Relaxed surfaces of Ta2V3C4 (C2/m)

Miller indices refer to the conventional cell with roughly a = 9.9 Å, b = 3.0 Å, c = 7.4 Å, beta = 118.2°. A slab's termination, or an adsorbate's site, needn't be the most stable one. Unless it was free, the lattice is the bulk crystal's, which may come from another functional.

A (101) slab (20 C, 10 Ta and 15 V atoms), relaxed in r2SCAN:
45
Lattice="3.0129 0 0 0 14.802 0 0 0 23.7637" pbc="T T F"
C 1.506 1.496 7.507
C 1.506 7.365 7.52
C 1.506 10.309 7.454
C 1.506 4.434 7.608
Ta 0 11.717 7.641
Ta 0 0.078 7.661
V 0 5.923 7.745
V 0 8.78 7.672
V 0 3.03 7.753
C 0 -0.001 9.694
V 1.506 1.526 9.745
C 0 2.978 9.671
V 1.506 4.435 9.661
C 0 5.896 9.711
C 0 11.852 9.743
Ta 1.506 7.404 9.752
Ta 1.506 10.336 9.812
V 1.506 13.284 9.862
V 0 0.007 11.686
C 1.506 1.45 11.813
Ta 0 2.937 11.836
C 1.506 13.33 11.821
Ta 0 5.941 11.928
C 1.506 10.35 11.943
V 0 11.84 11.882
C 1.506 7.429 11.951
V 0 8.871 12.078
V 1.506 10.396 13.902
Ta 1.506 1.475 14.012
V 1.506 7.352 14.018
C 0 11.828 14.02
Ta 1.506 13.344 13.952
C 0 2.982 14.053
V 1.506 4.443 14.102
C 0 5.9 14.093
C 0 8.88 14.07
V 0 2.955 16.018
V 0 5.849 16.01
V 0 0.098 16.091
Ta 0 8.8 16.102
Ta 0 11.963 16.123
C 1.506 1.513 16.244
C 1.506 4.444 16.156
C 1.506 7.383 16.257
C 1.506 13.371 16.309

A (001) slab (8 C, 4 Ta and 6 V atoms), relaxed in r2SCAN:
18
Lattice="3.0129 0 0 -1.5064 4.933 0 0 0 26.3944" pbc="T T F"
Ta 0 4.55 7.577
C 0 0.983 7.981
V 1.506 2.177 8.8
C 0 3.593 9.349
V 0 0.03 10.034
C 1.506 1.377 10.589
V 0 2.746 11.141
C 1.506 4.006 11.87
Ta 1.506 0.401 12.522
Ta 1.506 3.059 13.873
C 0 4.386 14.525
V 0 0.714 15.253
C 1.506 2.082 15.806
V 0 3.43 16.36
C 1.506 4.8 17.046
V 1.506 1.283 17.594
C 0 2.477 18.414
Ta 1.506 3.843 18.817
